Relaxed surfaces of LaSrMgSbO6 (P21)

Miller indices refer to the conventional cell with roughly a = 5.6 Å, b = 5.6 Å, c = 8.0 Å, beta = 90.0°. A slab's termination, or an adsorbate's site, needn't be the most stable one. Unless it was free, the lattice is the bulk crystal's, which may come from another functional.

A (001) slab (4 La, 4 Mg, 24 O, 4 Sb and 4 Sr atoms), relaxed in r2SCAN with the first 18 atoms held:
40
Lattice="5.6358 0 0 0 5.6371 0 0 0 29.8545" pbc="T T F"
O 1.022 5.617 11.833
La 4.22 0.198 11.87
O 4.61 2.799 11.905
La 1.412 3.017 11.869
O 2.693 1.647 13.502
O 3 4.398 13.497
Mg 1.404 0.055 13.9
Sb 4.225 2.869 13.878
O 0.137 4.073 14.048
O 5.407 1.301 14.058
O 3.861 2.937 15.797
O 1.768 0.119 15.918
Sr 1.354 2.742 15.853
Sr 4.275 5.561 15.862
O 5.492 1.254 17.667
O 0.222 4.12 17.657
Sb 1.404 0.051 17.837
Mg 4.225 2.873 17.815
O 3.919 3.025 7.771
O 1.669 0.1 7.904
Sr 1.558 2.746 7.976
Sr 4.189 5.428 7.979
O 5.4 1.147 9.718
O 0.294 4.035 9.714
Sb 1.379 0.038 9.849
Mg 4.254 2.838 9.756
O 2.556 1.624 10.175
O 2.977 4.515 10.193
O 2.609 1.597 18.227
O 2.939 4.488 18.219
O 1.043 0.015 19.817
O 4.546 2.904 19.809
La 4.224 0.124 19.9
La 1.389 2.943 19.872
O 2.878 1.517 21.525
O 2.778 4.238 21.513
Sb 4.247 2.929 21.727
Mg 1.347 0.101 21.817
O 0.01 1.614 21.876
O 5.466 4.399 21.914

A (100) slab (4 La, 4 Mg, 24 O, 4 Sb and 4 Sr atoms), relaxed in r2SCAN:
40
Lattice="5.6371 0 0 0 7.9769 0 0 0 26.6312" pbc="T T F"
O 3.761 1.93 8.128
O 4 5.993 8.065
O 0.36 7.902 8.653
La 2.929 0.111 8.903
Sr 2.839 3.965 8.989
Mg 5.495 1.976 9.103
Sb 5.584 6.037 9.147
O 0.188 4.075 9.15
O 1.619 6.149 10.194
O 1.625 1.747 10.346
O 4.469 1.633 10.791
O 4.549 6.324 10.755
O 3.018 3.929 11.53
Sb 2.874 2.019 11.897
Sr 5.626 3.997 11.894
Mg 2.88 5.932 11.885
La 0.232 0.028 11.952
O 2.751 0.034 12.245
O 1.292 2.199 13.065
O 1.229 5.826 13.137
O 4.047 2.147 13.494
O 4.11 5.775 13.566
O 5.57 7.94 14.386
Mg 0.061 2.042 14.746
Sr 2.808 3.977 14.737
Sb 0.056 5.954 14.734
La 3.051 7.946 14.68
O 0.2 4.045 15.102
O 1.65 6.341 15.84
O 1.731 1.65 15.877
O 4.443 6.227 16.286
O 4.438 1.825 16.437
Sb 2.766 1.937 17.484
O 3.006 3.899 17.481
Mg 2.677 5.998 17.528
Sr 0.02 4.008 17.643
La 0.11 7.863 17.728
O 3.179 0.072 17.978
O 0.943 6.044 18.504
O 1.182 1.981 18.566

A (011) slab (6 La, 6 Mg, 36 O, 6 Sb and 6 Sr atoms), relaxed in r2SCAN with the first 22 atoms held:
60
Lattice="5.6358 0 0 0.0022 9.7677 0 0 0 29.4087" pbc="T T F"
Mg 1.406 1.627 12.424
Mg 4.23 6.57 12.382
O 0.227 7.418 13.308
Sr 4.279 9.716 13.449
O 5.409 2.217 13.532
O 2.695 2.87 13.495
O 4.612 4.839 13.513
O 1.77 0.015 13.641
La 1.414 4.995 13.67
O 2.941 7.164 13.912
Sb 4.227 3.269 14.709
Sb 1.409 8.176 14.693
O 5.496 9.01 15.577
Sr 1.357 1.582 15.746
O 3.002 4.461 15.738
O 0.14 3.824 15.79
O 1.024 6.524 15.774
O 3.863 1.741 15.873
La 4.222 6.62 15.973
O 2.633 8.748 16.16
Mg 4.227 0.055 16.985
Mg 1.406 4.88 17.027
Mg 1.33 8.232 8.301
O 5.182 8.5 8.784
O 0.17 4.197 8.87
O 2.501 9.556 8.886
O 4.699 1.601 8.986
Sr 4.27 6.151 8.973
O 1.839 6.583 9.009
La 1.353 1.944 9.194
O 2.902 3.957 9.362
Sb 4.199 0.01 9.967
Sb 1.416 4.977 10.115
O 5.566 5.872 11.031
O 0.159 0.527 11.127
O 3.009 1.21 11.132
O 3.851 8.297 11.226
O 1.038 3.319 11.276
La 4.234 3.299 11.268
Sr 1.392 8.144 11.299
O 2.654 5.568 11.553
Sr 4.295 3.197 17.946
O 0.055 1.091 18.125
O 2.7 6.081 18.117
O 4.595 8.124 18.105
O 5.406 5.443 18.161
O 1.844 3.279 18.332
O 2.831 0.589 18.437
La 1.43 8.265 18.352
Sb 4.223 6.514 19.342
Sb 1.479 1.699 19.447
Sr 1.385 5.112 20.216
O 2.965 7.703 20.247
O 0.101 7.175 20.322
La 4.298 9.619 20.296
O 0.969 0.068 20.376
O 3.815 4.985 20.525
O 0.314 2.859 20.551
O 3.038 1.947 20.707
Mg 4.245 3.29 21.131

A (010) slab (4 La, 4 Mg, 24 O, 4 Sb and 4 Sr atoms), relaxed in r2SCAN with the first 16 atoms held:
40
Lattice="5.6358 0 0 0.0022 7.9769 0 0 0 26.636" pbc="T T F"
Sr 4.279 3.984 11.802
O 1.024 0.036 11.858
Sb 1.409 2.009 11.928
Mg 1.408 5.946 11.933
O 1.773 3.928 11.997
La 4.222 0 12.076
O 5.496 2.179 13.132
O 5.411 5.788 13.179
O 2.633 1.628 13.457
O 2.697 6.344 13.525
Sr 1.359 3.993 14.62
Sb 4.229 5.968 14.747
O 4.614 7.941 14.676
Mg 4.23 2.031 14.751
O 3.865 4.049 14.815
La 1.414 0 14.894
O 2.334 1.803 8.149
O 2.589 6.145 8.061
Sr 1.483 3.921 8.862
O 4.631 7.915 9.008
La 1.482 0.099 9.134
Mg 4.06 1.974 9.141
O 4.089 4.04 9.072
Sb 4.133 6 9.181
O 0.198 5.778 10.135
O 0.228 2.187 10.328
O 3.018 1.673 10.827
O 3.095 6.257 10.797
O 0.277 2.149 15.898
O 0.198 5.843 15.878
O 3.017 6.293 16.326
O 3.001 1.779 16.563
Sb 1.299 2.051 17.52
Sr 4.244 4.023 17.513
O 1.287 0.046 17.567
Mg 1.229 5.902 17.562
O 1.74 3.937 17.727
La 4.373 7.845 17.794
O 5.392 2.032 18.648
O 5.128 6.029 18.568

A (111) slab (6 La, 6 Mg, 36 O, 6 Sb and 6 Sr atoms), relaxed in r2SCAN with the first 23 atoms held:
60
Lattice="7.9711 0 0 3.9862 8.9179 0 0 0 26.2661" pbc="T T F"
O 7.237 3.223 11.126
Sr 4.968 7.622 11.316
Sr 8.881 7.598 11.385
O 2.706 3.043 11.646
O 9.055 5.19 12.165
O 2.756 0.241 12.278
Sb 3.028 4.907 12.329
Mg 7.019 4.927 12.34
O 7.229 0.784 12.444
O 4.975 4.471 12.351
O 3.334 6.718 13
La 1.137 2.171 13.309
La 5.13 2.175 13.304
O 6.807 6.597 13.513
O 8.962 8.407 13.803
O 7.234 3.66 13.984
O 2.785 4.189 14.146
Mg 11.002 8.428 14.092
Sb 7.016 8.45 14.098
O 5.068 8.688 14.462
O 3.252 1.441 14.691
Sr 8.955 5.84 14.881
Sr 4.897 5.816 14.95
Sr 1.292 0.704 8.088
O 6.743 4.811 8.216
O 5.001 7.083 8.469
O 7.132 2.039 8.721
O 8.975 6.3 8.823
Sb 6.96 6.605 8.842
O 2.904 2.7 8.87
Mg 10.957 6.789 8.981
O 7.2 8.493 9.22
La 5.034 3.736 9.601
La 9.04 3.929 9.683
O 10.831 8.346 10.059
O 1.046 1.163 10.415
O 3.291 5.395 10.357
Mg 3.054 1.337 10.516
Sb 7.051 1.304 10.517
O 6.773 6.088 10.679
O 5.075 1.563 10.833
O 6.696 1.263 15.191
O 5.031 3.406 15.731
O 10.89 7.24 15.735
O 8.962 2.695 15.86
Mg 2.995 3.134 15.922
Sb 7.016 3.133 15.901
O 7.133 7.979 16.08
O 7.199 4.979 16.437
La 5.134 0.504 16.893
La 1.224 0.596 16.875
O 2.879 4.858 17.259
Mg 7.136 6.561 17.45
O 3.302 1.769 17.559
Sb 3.03 6.757 17.585
O 6.674 2.385 17.668
O 5.059 6.442 17.78
O 9.051 7.046 17.899
O 11.294 8.579 18.138
Sr 4.832 3.847 18.243

A (10-1) slab (6 La, 6 Mg, 36 O, 6 Sb and 6 Sr atoms), relaxed in r2SCAN:
60
Lattice="5.6371 0 0 0 9.7657 0 0 0 29.405" pbc="T T F"
Mg 2.717 7.185 8.338
O 3.108 5.384 8.551
O 5.559 0.599 8.771
O 0.956 7.584 8.808
Sr 0.05 5.193 8.911
La 3.154 1.002 9.145
O 1.624 3 9.129
O 3.86 8.31 9.261
O 4.4 3.072 9.367
Sb 0.02 8.876 9.986
Sb 2.905 4.122 10.08
O 1.652 0.047 10.823
O 1.394 5.044 10.941
La 0.266 2.325 11.145
O 4.496 0.342 11.21
O 4.114 5.151 11.224
Sr 2.778 7.338 11.41
O 2.802 2.671 11.523
O 0.039 7.605 11.474
Mg 0.075 5.73 12.349
Mg 2.897 0.778 12.451
O 5.633 3.818 13.209
O 2.945 8.726 13.392
O 1.237 1.381 13.475
La 3.035 4.052 13.536
Sr 5.562 8.987 13.57
O 1.676 6.153 13.657
O 4.085 1.636 13.858
O 4.411 6.338 13.926
Sb 0.061 2.432 14.644
Sb 2.879 7.321 14.761
O 1.592 3.416 15.479
O 1.267 8.118 15.547
O 4.495 3.6 15.748
Sr 2.744 0.767 15.835
La 0.216 5.701 15.869
O 4.056 8.372 15.93
O 0.126 1.027 16.013
O 2.814 5.936 16.196
Mg 0.078 8.976 16.954
Mg 2.893 4.024 17.056
O 2.858 2.148 17.931
O 5.62 7.083 17.882
Sr 5.596 2.416 17.995
O 1.295 4.602 18.181
O 1.677 9.412 18.195
La 3.084 7.428 18.26
O 4.212 4.709 18.464
O 4.47 9.707 18.582
Sb 0.087 5.631 19.325
Sb 2.839 0.878 19.419
O 1.582 6.682 20.038
O 1.041 1.443 20.144
O 4.443 6.753 20.276
La 0.336 8.752 20.259
Sr 2.868 4.561 20.494
O 3.775 2.17 20.597
O 2.741 9.154 20.634
O 0.29 4.369 20.854
Mg 5.535 2.568 21.067

A (11-2) slab (8 La, 8 Mg, 48 O, 8 Sb and 8 Sr atoms), relaxed in r2SCAN with the first 32 atoms held:
80
Lattice="7.9711 0 0 0.0034 11.2759 0 0 0 26.6814" pbc="T T F"
O 5.069 10.536 11.587
Sr 4.965 2.042 11.831
O 5.065 5.363 11.817
Sr 0.907 2.099 11.876
O 0.988 4.65 11.875
Mg 3.028 4.93 11.946
Sb 7.013 4.942 11.927
Mg 3.033 10.618 11.892
Sb 7.013 10.601 11.907
La 1.135 7.848 11.994
La 5.128 7.843 11.988
O 0.989 10.484 12.328
O 7.228 6.587 13.035
O 3.25 8.927 13.124
O 6.766 0.821 13.164
O 3.331 3.352 13.222
O 6.804 3.8 13.5
O 2.755 6.257 13.498
O 6.691 9.363 13.459
O 3.245 0.5 13.615
O 1.081 2.077 14.407
O 1.081 8.18 14.636
Sb 3.025 2.142 14.727
Mg 7.016 2.159 14.712
Sr 0.98 4.859 14.651
Sr 4.894 4.916 14.696
O 4.974 7.466 14.694
Sb 3.028 7.759 14.746
Mg 7.015 7.747 14.766
La 1.143 10.66 14.808
La 5.122 10.665 14.813
O 4.972 2.025 15.147
O 2.94 0.509 7.952
O 3.141 5.983 8.088
O 6.91 9.644 8.081
O 7.019 4.143 8.151
Sr 0.926 10.528 8.795
O 1.09 7.633 8.889
Sr 5.043 10.623 8.95
O 1.094 2.41 9.017
O 4.985 2.064 9.076
Mg 7.019 2.328 9.142
La 0.989 4.923 9.063
La 5.182 4.929 9.133
Mg 7.039 8.032 9.102
Sb 3.007 1.958 9.161
Sb 3.016 7.569 9.179
O 4.988 7.616 9.342
O 3.153 3.762 10.025
O 2.897 9.322 10.049
O 7.19 6.118 10.269
O 7.289 0.54 10.371
O 2.87 1.015 10.824
O 6.773 3.387 10.791
O 2.843 6.631 10.851
O 7.208 8.902 10.91
O 7.198 0.476 15.849
O 7.184 6.078 15.835
O 3.201 9.461 15.763
O 2.833 3.682 15.893
O 2.736 0.931 16.348
O 2.848 6.585 16.346
O 6.813 9.087 16.604
O 7.107 3.316 16.653
Mg 2.983 4.804 17.495
O 5.071 4.861 17.475
Sb 7.05 5.143 17.484
Sb 7.018 10.803 17.53
O 5.04 10.973 17.454
La 4.959 2.238 17.603
Sr 4.905 7.664 17.642
Mg 3.065 10.313 17.592
O 0.968 10.512 17.629
La 1.154 2.243 17.7
Sr 1.105 7.819 17.817
O 0.976 4.776 17.854
O 7.065 1.097 18.644
O 3.084 2.986 18.553
O 3.103 8.695 18.593
O 6.963 6.612 18.669

A (112) slab (8 La, 8 Mg, 48 O, 8 Sb and 8 Sr atoms), relaxed in r2SCAN with the first 32 atoms held:
80
Lattice="7.9711 0 0 -0.0002 11.2781 0 0 0 26.7144" pbc="T T F"
O 4.974 0.728 11.647
O 4.973 5.913 11.844
Sb 3.028 0.676 11.94
Mg 7.014 0.656 11.928
O 1.082 6.654 11.896
Sr 0.908 9.185 11.916
Sr 4.966 9.229 11.858
La 1.135 3.428 12.027
La 5.128 3.434 12.022
Sb 3.027 6.334 11.961
Mg 7.017 6.349 11.977
O 1.08 0.786 12.361
O 3.25 2.299 13.107
O 7.232 4.628 13.137
O 3.332 7.839 13.17
O 6.741 10.384 13.256
O 6.691 1.964 13.543
O 2.783 5.079 13.458
O 6.805 7.563 13.619
O 3.243 10.846 13.586
O 0.989 9.188 14.466
O 0.989 3.096 14.663
O 5.068 3.837 14.715
Sr 0.982 6.412 14.677
Sr 4.895 6.367 14.735
Mg 3.029 9.117 14.747
La 1.143 0.616 14.841
La 5.122 0.611 14.846
Mg 3.033 3.532 14.796
Sb 7.013 3.517 14.78
Sb 7.014 9.136 14.759
O 5.067 9.246 15.18
O 6.879 1.882 8.001
O 6.972 7.318 8.101
O 2.996 11.047 8.088
O 3.118 5.469 8.208
Sr 1.107 0.739 8.843
O 0.988 3.574 8.882
Sr 4.947 0.584 8.976
O 5.107 9.197 9.05
La 1.204 6.284 9.105
O 1.029 8.801 9.104
Mg 2.997 9.431 9.128
Sb 7.045 3.333 9.185
Mg 3.012 3.676 9.188
La 5.001 6.288 9.157
Sb 7.036 8.92 9.198
O 5.071 3.598 9.38
O 7.146 5.114 10.059
O 7.23 10.676 10.086
O 3.218 7.467 10.305
O 2.756 1.949 10.42
O 2.745 4.727 10.841
O 6.835 7.955 10.838
O 7.178 2.407 10.882
O 2.847 10.328 10.916
O 3.164 1.778 15.859
O 7.286 5.085 15.867
O 2.847 7.523 15.905
O 7.224 10.771 15.87
O 6.807 2.224 16.307
O 7.181 8.015 16.437
O 2.808 10.39 16.64
O 2.901 4.764 16.723
O 4.962 0.394 17.529
Sb 2.994 6.541 17.534
O 4.973 6.466 17.478
Mg 7.029 0.504 17.582
O 1.06 0.839 17.61
Sb 3.034 0.87 17.565
Mg 7.06 6.044 17.582
La 5.139 9.122 17.644
Sr 5.072 3.623 17.685
La 0.95 9.106 17.73
Sr 0.904 3.533 17.81
O 1.078 6.552 17.903
O 6.963 4.437 18.64
O 3.14 8.147 18.645
O 7.052 9.991 18.571
O 3.165 2.31 18.753

A (110) slab (6 La, 6 Mg, 36 O, 6 Sb and 6 Sr atoms), relaxed in r2SCAN with the first 20 atoms held:
60
Lattice="7.9769 0 0 -0.0016 7.9711 0 0 0 26.0344" pbc="T T F"
Sr 3.982 3.005 11.806
O 2.177 1.203 11.885
O 6.346 4.729 11.885
Sr 3.99 7.063 11.878
O 5.787 1.231 11.979
La 7.974 2.851 12.039
O 1.631 4.725 11.977
La 7.975 6.83 12.032
O 7.939 0.736 13.602
O 3.925 4.639 13.716
O 2.185 6.889 13.652
O 5.795 6.983 13.68
Mg 2.029 0.954 13.926
Sb 5.966 0.958 13.924
Sb 2.006 4.945 13.925
Mg 5.944 4.943 13.929
O 6.342 2.905 14.143
O 1.626 2.998 14.139
O 0.033 5.266 14.147
O 4.047 1.167 14.229
O 6.59 0.813 7.788
O 2.084 5.265 7.78
O 5.834 5.14 7.903
O 1.681 0.787 7.953
Sr 3.868 3.316 8.054
La 0.086 6.829 8.139
Sr 3.927 6.849 8.073
La 7.87 2.633 8.15
O 2.126 2.92 9.635
O 5.824 2.97 9.613
O 7.944 4.7 9.595
O 3.95 0.724 9.662
Sb 2.032 0.973 9.949
Sb 6.01 4.925 9.921
Mg 5.952 0.934 9.956
Mg 1.96 4.935 9.951
O 6.319 6.881 10.044
O 0.045 1.229 10.127
O 4.046 5.109 10.052
O 1.692 6.987 10.081
O 1.705 0.785 15.885
O 6.313 0.77 15.858
O 2.153 5.126 15.869
O 5.814 5.11 15.903
Sr 3.981 3.033 16.04
Sr 3.992 6.966 16.069
La 7.967 2.893 16.154
La 0.011 6.895 16.213
O 3.931 0.933 17.707
O 2.002 2.903 17.684
O 5.987 2.996 17.701
O 7.924 4.869 17.692
Sb 1.999 0.948 17.814
Sb 5.933 4.953 17.831
Mg 5.963 0.944 17.923
Mg 2.065 4.949 17.928
O 6.134 6.881 17.948
O 1.888 6.985 17.935
O 0.055 1.056 17.962
O 4.048 4.976 18.073

A (012) slab (8 La, 8 Mg, 48 O, 8 Sb and 8 Sr atoms), relaxed in r2SCAN with the first 27 atoms held:
80
Lattice="5.6358 0 0 0.0022 13.8108 0 0 0 28.4101" pbc="T T F"
Sb 4.227 5.784 11.835
O 1.77 2.36 11.912
La 4.222 9.365 11.909
O 0.224 0.02 12.387
O 3.002 7.251 12.407
O 0.14 6.668 12.669
O 2.941 13.792 13.04
Sb 1.406 1.196 13.439
Sr 1.357 4.539 13.374
O 3.863 4.731 13.441
O 4.612 11.467 13.439
Mg 1.406 8.075 13.483
La 1.414 11.666 13.536
O 5.494 2.277 13.996
O 2.695 9.605 14.078
O 5.409 9.001 14.332
O 2.631 2.224 14.632
O 1.022 -0.001 15.009
Sr 4.277 6.835 15.009
Mg 4.227 3.513 15.052
Sb 4.227 10.385 15.091
La 4.22 0.156 15.164
O 1.77 6.962 15.168
O 0.224 4.621 15.642
O 3.002 11.853 15.663
O 0.14 11.27 15.925
O 2.939 4.583 16.296
O 4.395 0.014 7.347
O 3.166 6.831 8.062
Sr 4.179 11.6 8.526
La 4.209 4.984 8.581
Sb 4.25 1.28 8.679
O 0.796 5.128 8.739
O 3.038 2.714 8.844
Mg 4.215 8.221 8.808
O 1.741 11.779 8.758
O 0.161 9.311 9.01
O 0.216 2.009 9.348
O 2.954 9.353 9.732
Mg 1.316 3.625 10.04
La 1.487 6.976 9.975
Sb 1.346 10.457 10.116
O 3.841 0.174 10.189
Sr 1.379 13.729 10.249
O 4.682 6.948 10.252
O 5.395 11.533 10.684
O 2.744 4.984 10.759
O 5.39 4.344 11.161
O 2.555 11.509 11.406
O 0.989 9.304 11.719
Mg 4.207 12.706 11.83
Sr 4.251 2.322 11.854
Sr 1.327 9.09 16.561
La 1.414 2.402 16.742
Sb 1.385 5.789 16.682
O 3.834 9.368 16.742
Mg 1.451 12.701 16.689
O 4.654 2.239 16.751
O 2.826 0.332 17.231
O 5.545 6.992 17.18
O 5.611 13.689 17.641
O 2.618 6.793 17.928
O 0.918 4.585 18.24
Sr 4.299 11.596 18.156
Sb 4.267 1.154 18.419
Mg 4.247 8.041 18.424
O 1.836 11.54 18.389
La 4.103 4.798 18.571
O 2.898 2.504 18.872
O 5.617 9.47 18.979
O 0.099 2.083 19.379
Mg 1.454 3.419 19.77
O 4.808 6.59 19.803
O 2.738 9 19.845
Sb 1.426 10.345 19.821
O 3.871 13.646 19.763
Sr 1.425 13.721 19.877
La 1.392 6.752 20.06
O 2.368 4.891 20.536
O 1.019 11.569 21.139

A (001) slab (8 La, 8 Mg, 48 O, 8 Sb and 8 Sr atoms), relaxed in r2SCAN:
80
Lattice="5.6371 0 0 0 11.2716 0 0 0 31.715" pbc="T T F"
O 3.073 7.465 7.762
O 0.149 9.507 7.897
Sr 5.418 7.099 7.951
Sr 2.764 9.681 7.991
O 4.202 5.355 9.592
O 1.199 5.715 9.598
Mg 2.843 6.917 9.643
O 4.087 11.063 9.696
O 1.374 0.1 9.787
Sb 0.059 9.932 9.78
Mg 2.901 1.397 9.988
Sb 0.056 4.223 10.029
O 4.464 8.361 10.187
O 1.558 8.604 10.196
O 4.436 2.729 10.301
O 1.524 2.952 10.258
La 0.196 7.154 11.825
La 3.002 9.83 11.786
O 5.603 10.214 11.809
O 2.822 1.038 11.941
La 0.188 1.339 11.88
La 2.997 4.229 11.91
O 0.008 4.667 11.907
O 2.795 6.632 11.862
O 4.405 2.64 13.504
O 1.653 2.946 13.518
O 4.382 8.265 13.475
O 1.635 8.568 13.46
Sb 2.879 1.414 13.898
Mg 0.05 4.232 13.93
Sb 2.857 7.037 13.854
Mg 0.047 9.867 13.89
O 1.306 0.23 14.059
O 4.045 5.48 14.051
O 1.296 5.864 14.067
O 4.092 11.149 14.062
O 2.939 1.784 15.815
Sr 5.546 6.99 15.846
O 2.934 7.418 15.774
Sr 2.75 9.916 15.839
Sr 5.568 1.363 15.876
O 0.115 3.86 15.941
Sr 2.727 4.288 15.869
O 0.12 9.494 15.9
O 4.114 5.414 17.648
O 1.274 0.129 17.653
O 1.226 5.799 17.664
O 4.124 11.049 17.656
Mg 2.865 1.412 17.825
Mg 2.869 7.046 17.785
Sb 0.06 9.864 17.817
Sb 0.038 4.241 17.861
O 1.564 3.013 18.24
O 4.471 8.332 18.197
O 1.587 8.638 18.211
O 4.453 2.71 18.255
O 2.827 6.612 19.808
La 0.178 7.049 19.805
La 3.007 9.939 19.835
O 0.003 10.24 19.774
O 2.784 1.064 19.906
La 0.184 1.448 19.929
La 3.015 4.125 19.89
O 5.614 4.646 19.853
O 1.617 8.549 21.414
O 4.377 2.675 21.519
O 1.645 2.917 21.528
O 4.342 8.326 21.457
Sb 2.874 7.055 21.686
Mg 0.083 9.881 21.727
Sb 2.878 1.346 21.935
O 4.193 11.179 21.928
O 1.269 0.215 22.019
Mg 0.025 4.361 22.072
O 4.018 5.564 22.117
O 1.384 5.923 22.123
Sr 5.582 1.597 23.724
O 2.967 1.771 23.818
Sr 2.6 4.179 23.764
O 0.255 3.814 23.953
